Relaxed structures: Fm-3m CdF2(111) on C2/c BiO2(001)

5 cells of CdF2(111) on 2 of BiO2(001), with [1-21] along [1-10]; the film is strained by +4.4% and −2.4% in the plane and −1.0% along its normal. The learned potential PET-MAD placed the film on the substrate, for up to three pairs of terminations. DFT then relaxed up to 6 Å on each side of the interface, with the rest of the substrate held and the rest of the film rigid, and the same atoms of each slab alone.

The interface (32 Bi, 30 Cd, 60 F and 64 O atoms), relaxed in r2SCAN+rVV10:
186
Lattice="2.5826 6.1784 0 -7.7479 6.1784 0 0 0 53.76" pbc="T T F"
O -1.823 5.273 6.533
O -1.395 6.425 6.99
Bi -3.675 3.789 7.378
O -4.876 5.429 7.475
O -2.412 8.668 8.529
Bi -6.247 6.132 8.857
O -4.947 10.47 9.015
O -2.603 4.229 9.172
Bi -1.575 6.693 9.289
O 0.47 7.387 9.744
O -4.502 7.222 9.969
Bi -3.833 9.188 10.141
O -0.208 4.819 10.189
Bi -1.305 3.049 10.376
O -5.412 4.881 10.401
O 0.299 1.854 11.034
O -2.209 8.129 11.111
Bi 1.234 5.644 11.566
Bi -3.935 5.74 11.706
O -4.935 9.534 11.952
O -2.296 3.38 12.132
O -0.462 6.48 12.653
O -5.621 6.481 12.76
Bi -6.463 8.384 12.93
O 0.412 4.113 12.979
Bi -1.305 8.377 12.99
O -4.74 4.094 13.053
O -0.334 1.045 13.707
O -2.917 7.223 13.707
Bi -1.22 4.858 14.253
Bi -3.802 11.037 14.253
O -2.917 2.493 14.799
O -5.499 8.671 14.799
O -4.727 5.611 15.457
O 0.438 5.611 15.457
Bi -1.291 1.327 15.572
Bi -3.874 7.506 15.572
O -0.438 3.222 15.686
O -3.021 9.401 15.686
O -7.414 6.34 16.345
O -2.249 6.34 16.345
Bi -3.946 3.975 16.89
Bi 1.22 3.975 16.89
O -4.831 7.788 17.436
O 0.334 7.788 17.436
O -5.603 4.727 18.094
O -0.438 4.727 18.094
Bi -6.457 6.622 18.209
Bi -1.291 6.622 18.209
O 0.438 2.339 18.323
O -2.144 8.518 18.323
O -2.917 5.457 18.982
O 2.249 5.457 18.982
Bi -1.22 3.091 19.527
Bi -3.802 9.27 19.527
O -5.499 6.904 20.073
O -0.334 6.904 20.073
O -4.727 3.844 20.731
O 0.438 3.844 20.731
Bi -3.874 5.739 20.846
Bi 1.291 5.739 20.846
O -0.438 1.456 20.96
O -3.021 7.634 20.96
O -2.249 4.574 21.619
O -4.831 10.752 21.619
Bi -6.528 8.387 22.164
Bi -1.363 8.387 22.164
O -4.831 6.021 22.71
O 0.334 6.021 22.71
O -0.411 2.969 23.408
O -3.02 9.127 23.362
Bi -1.297 4.862 23.477
Bi -3.831 11.025 23.467
O -2.111 6.76 23.641
O -7.267 6.758 23.688
O -5.564 9.937 24.102
O -2.892 3.744 24.314
Bi -1.165 1.364 24.873
Bi -3.806 7.424 24.857
O -5.472 5.149 25.319
O -0.39 5.118 25.371
Bi 1.278 3.963 25.915
O -2.251 8.337 26.084
O 0.309 2.189 26.219
Bi -3.835 4.079 26.201
O 1.975 5.835 26.416
O -3.047 5.978 26.431
O -4.816 9.033 26.612
O -2.526 2.738 27.092
Bi -1.113 7.112 27.474
Bi -6.554 6.372 27.805
O -5.041 4.411 27.947
Bi -3.911 9.133 28.485
O -4.92 10.876 28.925
O -2.321 7.929 28.971
F -0.193 1.101 29.195
O -5.21 7.707 29.168
F 0.182 4.282 30.266
F -0.071 7.796 30.25
F -3.227 5.323 30.413
F -3.596 9.373 30.731
Cd -3.932 3.283 30.942
Cd -0.502 2.198 31.06
Cd -1.035 5.859 31.129
Cd -4.463 7.087 31.137
Cd -5.378 10.796 31.095
F -5.934 5.57 31.795
F -6.111 8.689 31.79
F -1.863 3.756 31.907
F 1.265 6.352 31.879
F -2.314 7.485 31.892
F -4.161 3.496 33.222
F -0.452 2.154 33.433
F -0.937 5.854 33.415
F -4.526 7.143 33.424
F -5.189 10.726 33.392
Cd -5.499 5.068 34.062
Cd -5.991 8.729 34.139
Cd -1.837 3.823 34.164
Cd 1.268 6.285 34.162
Cd -2.34 7.548 34.164
F 0.396 4.23 34.933
F -3.219 5.451 34.897
F -6.834 6.676 34.897
F -0.156 7.98 34.883
F -3.706 9.203 34.911
F -1.774 3.78 36.439
F -5.39 5.016 36.439
F 1.325 6.252 36.439
F -2.291 7.487 36.439
F -5.907 8.723 36.439
Cd 0.454 4.201 37.203
Cd -3.162 5.437 37.203
Cd -6.778 6.673 37.203
Cd -0.063 7.908 37.203
Cd -3.679 9.144 37.203
F -0.417 2.149 37.969
F -4.033 3.385 37.969
F -0.934 5.856 37.969
F -4.549 7.092 37.969
F -5.066 10.799 37.969
F 0.464 4.192 39.514
F -3.152 5.428 39.514
F -6.767 6.664 39.514
F -0.053 7.899 39.514
F -3.668 9.135 39.514
Cd -0.407 2.142 40.279
Cd -4.023 3.377 40.279
Cd -0.924 5.849 40.279
Cd -4.54 7.085 40.279
Cd -5.056 10.791 40.279
F -1.794 3.797 41.045
F -5.41 5.033 41.045
F 1.305 6.268 41.045
F -2.311 7.504 41.045
F -5.927 8.74 41.045
F -0.357 2.11 42.575
F -3.972 3.345 42.575
F -0.873 5.817 42.575
F -4.489 7.052 42.575
F -5.005 10.759 42.575
Cd -1.731 3.76 43.343
Cd -5.346 4.996 43.343
Cd 1.369 6.232 43.343
Cd -2.247 7.467 43.343
Cd -5.863 8.703 43.343
F 0.508 4.174 44.091
F -3.108 5.41 44.091
F -6.723 6.646 44.091
F -0.008 7.881 44.091
F -3.624 9.117 44.091
F -1.669 3.719 45.633
F -5.285 4.955 45.633
F 1.43 6.19 45.633
F -2.186 7.426 45.633
F -5.801 8.662 45.633
Cd 0.565 4.128 46.411
Cd -3.05 5.363 46.411
Cd -6.666 6.599 46.411
Cd 0.049 7.835 46.411
Cd -3.567 9.071 46.411
F -0.252 2.062 47.178
F -3.868 3.297 47.178
F -0.769 5.769 47.178
F -4.384 7.005 47.178
F -4.901 10.712 47.178

The strained slab of Fm-3m CdF2(111) alone (30 Cd and 60 F atoms), relaxed in r2SCAN+rVV10:
90
Lattice="2.5826 6.1784 0 -7.7479 6.1784 0 0 0 30.24" pbc="T T F"
F 0.325 4.305 6.695
F -3.291 5.541 6.695
F -6.907 6.777 6.696
F -0.192 8.013 6.695
F -3.807 9.248 6.696
Cd -0.494 2.239 7.462
Cd -4.109 3.476 7.462
Cd -1.01 5.947 7.462
Cd -4.625 7.182 7.461
Cd -5.142 10.889 7.462
F -1.877 3.886 8.219
F -5.492 5.122 8.219
F 1.223 6.358 8.218
F -2.393 7.594 8.218
F -6.009 8.829 8.219
F -0.438 2.198 9.764
F -4.052 3.434 9.764
F -0.954 5.905 9.764
F -4.569 7.14 9.764
F -5.086 10.847 9.764
Cd -1.815 3.85 10.523
Cd -5.431 5.085 10.523
Cd 1.284 6.32 10.522
Cd -2.331 7.557 10.522
Cd -5.947 8.792 10.523
F 0.422 4.265 11.282
F -3.193 5.502 11.282
F -6.809 6.737 11.282
F -0.094 7.972 11.281
F -3.71 9.208 11.282
F -1.748 3.809 12.818
F -5.364 5.045 12.818
F 1.351 6.28 12.818
F -2.265 7.516 12.818
F -5.881 8.752 12.818
Cd 0.479 4.23 13.583
Cd -3.136 5.466 13.583
Cd -6.752 6.701 13.583
Cd -0.037 7.937 13.583
Cd -3.653 9.173 13.583
F -0.391 2.178 14.349
F -4.007 3.414 14.349
F -0.908 5.885 14.349
F -4.523 7.121 14.349
F -5.04 10.828 14.349
F 0.49 4.221 15.893
F -3.126 5.457 15.893
F -6.741 6.692 15.893
F -0.027 7.928 15.893
F -3.642 9.164 15.893
Cd -0.382 2.171 16.658
Cd -3.997 3.406 16.658
Cd -0.898 5.878 16.658
Cd -4.514 7.113 16.658
Cd -5.03 10.82 16.658
F -1.769 3.826 17.424
F -5.384 5.061 17.424
F 1.33 6.297 17.424
F -2.285 7.533 17.424
F -5.901 8.768 17.424
F -0.331 2.139 18.955
F -3.947 3.374 18.955
F -0.847 5.846 18.955
F -4.463 7.081 18.955
F -4.98 10.788 18.955
Cd -1.705 3.789 19.723
Cd -5.321 5.025 19.723
Cd 1.394 6.261 19.723
Cd -2.221 7.496 19.723
Cd -5.837 8.732 19.723
F 0.534 4.203 20.47
F -3.082 5.439 20.47
F -6.697 6.675 20.47
F 0.017 7.91 20.47
F -3.598 9.146 20.47
F -1.643 3.748 22.012
F -5.259 4.983 22.012
F 1.456 6.219 22.012
F -2.16 7.455 22.012
F -5.775 8.69 22.012
Cd 0.591 4.157 22.79
Cd -3.024 5.392 22.79
Cd -6.64 6.628 22.79
Cd 0.075 7.864 22.79
Cd -3.541 9.099 22.79
F -0.226 2.091 23.557
F -3.842 3.326 23.557
F -0.743 5.798 23.557
F -4.358 7.033 23.557
F -4.875 10.74 23.557

The interface (32 Bi, 30 Cd, 60 F and 64 O atoms), relaxed in r2SCAN+rVV10:
186
Lattice="2.5826 6.1784 0 -7.7479 6.1784 0 0 0 53.76" pbc="T T F"
O -0.854 7.822 7.043
Bi -3.991 3.705 7.053
O -5.319 5.688 7.298
O 0.043 1.902 8.164
O -2.922 8.88 8.187
O -2.607 4.03 8.602
Bi -1.598 6.889 8.726
Bi -6.403 6.534 8.76
O -5.173 11.05 9.158
Bi -1.191 2.878 9.692
O 0.266 7.289 9.742
O -0.321 4.733 9.809
O -4.786 7.506 9.784
Bi -3.929 9.444 9.917
O -5.364 5.013 10.095
O -2.342 8.175 10.701
O 0.316 1.708 10.759
Bi 1.123 5.638 11.113
Bi -3.867 5.787 11.405
O -2.287 3.333 11.562
O -4.922 9.628 11.749
O -0.554 6.439 12.359
O -5.553 6.511 12.502
Bi -1.238 8.394 12.518
Bi -6.492 8.37 12.587
O -4.67 4.12 12.709
O 0.368 4.054 12.651
O -0.334 1.045 13.34
O -2.917 7.223 13.34
Bi -1.22 4.858 13.885
Bi -3.802 11.037 13.885
O -2.917 2.493 14.431
O -5.499 8.671 14.431
O -4.727 5.611 15.089
O 0.438 5.611 15.089
Bi -1.291 1.327 15.204
Bi -3.874 7.506 15.204
O -0.438 3.222 15.318
O -3.021 9.401 15.318
O -7.414 6.34 15.977
O -2.249 6.34 15.977
Bi -3.946 3.975 16.522
Bi 1.22 3.975 16.522
O -4.831 7.788 17.068
O 0.334 7.788 17.068
O -5.603 4.727 17.726
O -0.438 4.727 17.726
Bi -6.457 6.622 17.841
Bi -1.291 6.622 17.841
O 0.438 2.339 17.956
O -2.144 8.518 17.956
O -2.917 5.457 18.614
O 2.249 5.457 18.614
Bi -1.22 3.091 19.16
Bi -3.802 9.27 19.16
O -5.499 6.904 19.705
O -0.334 6.904 19.705
O -4.727 3.844 20.364
O 0.438 3.844 20.364
Bi -3.874 5.739 20.478
Bi 1.291 5.739 20.478
O -0.438 1.456 20.593
O -3.021 7.634 20.593
O -2.249 4.574 21.251
O -4.831 10.752 21.251
Bi -6.528 8.387 21.797
Bi -1.363 8.387 21.797
O -4.831 6.021 22.342
O 0.334 6.021 22.342
O -0.413 2.99 23.019
O -3.005 9.147 22.964
Bi -3.851 11.013 23.103
Bi -1.331 4.857 23.159
O -7.309 6.767 23.206
O -2.028 6.786 23.346
O -5.44 9.759 23.935
O -2.923 3.753 24.02
Bi -1.303 1.286 24.268
Bi -3.912 7.36 24.444
O -5.487 5.287 24.899
O -0.364 5.059 25.045
O 2.046 5.851 25.604
Bi 1.226 3.843 25.675
O -2.646 8.659 25.806
O -0.037 2.214 25.864
Bi -3.93 4.197 25.88
O -3.072 6.034 26.042
O -5.231 8.139 26.312
O -2.73 2.904 26.929
Bi -7.29 6.556 27.336
Bi -0.809 7.108 27.387
O -5.354 4.593 27.59
Bi -3.888 9.04 27.559
O -5.593 10.412 27.576
O 1.195 7.016 28.28
O -2.502 7.932 28.562
F -5.067 8.079 29.187
F -0.927 6.372 29.683
F -4.724 11.555 29.814
F -0.214 3.029 29.873
F -3.788 4.182 29.997
Cd -1.029 0.88 30.459
Cd -1.677 4.51 30.581
Cd -5.235 5.714 30.555
Cd -5.873 9.612 30.596
Cd -2.018 8.258 30.659
F -2.467 2.379 31.341
F -3.169 6.394 31.322
F -6.503 7.44 31.315
F -3.63 9.719 31.273
F 0.62 5.112 31.367
F -1.624 4.539 32.819
F -0.983 0.851 32.852
F -5.239 5.656 32.855
F -2.056 8.235 32.938
F -5.745 9.482 32.89
Cd -2.405 2.454 33.644
Cd 0.674 4.971 33.634
Cd -2.985 6.16 33.62
Cd -6.575 7.396 33.612
Cd -3.5 9.848 33.62
F -0.212 2.909 34.388
F -3.797 4.112 34.397
F -0.711 6.57 34.382
F -4.361 7.795 34.363
F -4.853 11.521 34.4
F -2.376 2.415 35.922
F 0.723 4.886 35.922
F -2.893 6.122 35.922
F -6.509 7.358 35.922
F -3.409 9.829 35.922
Cd -0.149 2.836 36.687
Cd -3.764 4.072 36.687
Cd -0.665 6.543 36.687
Cd -4.281 7.779 36.687
Cd -4.797 11.486 36.687
F -1.536 4.491 37.453
F -5.151 5.727 37.453
F 1.563 6.962 37.453
F -2.052 8.198 37.453
F -5.668 9.434 37.453
F -0.138 2.827 38.998
F -3.754 4.062 38.998
F -0.655 6.534 38.998
F -4.27 7.77 38.998
F -4.787 11.477 38.998
Cd -1.526 4.483 39.762
Cd -5.142 5.719 39.762
Cd 1.573 6.955 39.762
Cd -2.043 8.191 39.762
Cd -5.658 9.426 39.762
F -2.397 2.432 40.528
F 0.703 4.903 40.528
F -2.913 6.139 40.528
F -6.529 7.374 40.528
F -3.43 9.846 40.528
F -1.475 4.451 42.059
F -5.091 5.687 42.059
F 1.624 6.923 42.059
F -1.992 8.159 42.059
F -5.608 9.394 42.059
Cd -2.333 2.395 42.827
Cd 0.766 4.867 42.827
Cd -2.849 6.102 42.827
Cd -6.465 7.338 42.827
Cd -3.366 9.809 42.827
F -0.094 2.809 43.574
F -3.71 4.045 43.574
F -0.611 6.516 43.574
F -4.226 7.752 43.574
F -4.743 11.459 43.574
F -2.271 2.353 45.116
F 0.828 4.825 45.116
F -2.788 6.061 45.116
F -6.403 7.296 45.116
F -3.304 9.768 45.116
Cd -0.037 2.763 45.894
Cd -3.652 3.998 45.894
Cd -0.553 6.47 45.894
Cd -4.169 7.705 45.894
Cd -4.685 11.412 45.894
F -0.854 0.696 46.661
F -1.371 4.404 46.661
F -4.986 5.639 46.661
F -1.887 8.111 46.661
F -5.503 9.346 46.661
